Relaxed crystal structures

Mn2Pt2Cu3 (C2/m), relaxed in r2SCAN:
{"group": "C2/m", "cell": {"a": 8.552, "b": 3.714, "c": 6.005, "beta": 96.07}, "sites": [["Cu", "2a", 0, 0, 0], ["Cu", "4i", 0.2857, 0, 0.8717], ["Pt", "4i", 0.1399, 0, 0.4062], ["Mn", "4i", 0.4247, 0, 0.2813]]}

MnIr2Al4 (Immm), relaxed in r2SCAN:
{"group": "Immm", "cell": {"a": 2.895, "b": 3.529, "c": 19.118}, "sites": [["Mn", "2a", 0, 0, 0], ["Ir", "4i", 0, 0, 0.1461], ["Al", "4i", 0, 0, 0.2884], ["Al", "4i", 0, 0, 0.4269]]}

MnIr2Al4 (I4/mmm), no spin, relaxed in r2SCAN:
{"group": "I4/mmm", "cell": {"a": 3.031, "c": 20.26}, "sites": [["Mn", "2a", 0, 0, 0], ["Ir", "4e", 0, 0, 0.1453], ["Al", "4e", 0, 0, 0.2905], ["Al", "4e", 0, 0, 0.4352]]}

MnPt2Zn2Al2 (R-3m), relaxed in r2SCAN:
{"group": "R-3m", "cell": {"a": 4.262, "c": 20.371}, "sites": [["Mn", "3a", 0, 0, 0], ["Pt", "6c", 0, 0, 0.2519], ["Al", "6c", 0, 0, 0.1299], ["Zn", "6c", 0, 0, 0.3845]]}

MnRh2Ga2Al2 (R-3m), relaxed in r2SCAN:
{"group": "R-3m", "cell": {"a": 4.231, "c": 20.047}, "sites": [["Mn", "3a", 0, 0, 0], ["Rh", "6c", 0, 0, 0.2568], ["Al", "6c", 0, 0, 0.1322], ["Ga", "6c", 0, 0, 0.3902]]}

MnRh2Al4 (R-3m), relaxed in r2SCAN:
{"group": "R-3m", "cell": {"a": 4.222, "c": 20.065}, "sites": [["Mn", "3a", 0, 0, 0], ["Rh", "6c", 0, 0, 0.2571], ["Al", "6c", 0, 0, 0.1319], ["Al", "6c", 0, 0, 0.389]]}

MnRh2GaAl3 (R3m), relaxed in r2SCAN:
{"group": "R3m", "cell": {"a": 4.226, "c": 20.059}, "sites": [["Mn", "3a", 0, 0, 0], ["Rh", "3a", 0, 0, 0.2564], ["Rh", "3a", 0, 0, 0.7424], ["Al", "3a", 0, 0, 0.132], ["Al", "3a", 0, 0, 0.8678], ["Ga", "3a", 0, 0, 0.3883], ["Al", "3a", 0, 0, 0.6091]]}

MnRh2Ga2Al2 (P4mm), relaxed in r2SCAN:
{"group": "P4mm", "cell": {"a": 4.19, "c": 11.923}, "sites": [["Al", "2c", 0.5, 0, 0], ["Rh", "1a", 0, 0, 0.1285], ["Rh", "1b", 0.5, 0.5, 0.1207], ["Al", "2c", 0.5, 0, 0.2526], ["Rh", "1a", 0, 0, 0.3824], ["Rh", "1b", 0.5, 0.5, 0.3742], ["Ga", "2c", 0.5, 0, 0.5086], ["Mn", "1a", 0, 0, 0.6313], ["Ga", "2c", 0.5, 0, 0.7549], ["Mn", "1b", 0.5, 0.5, 0.8707]]}
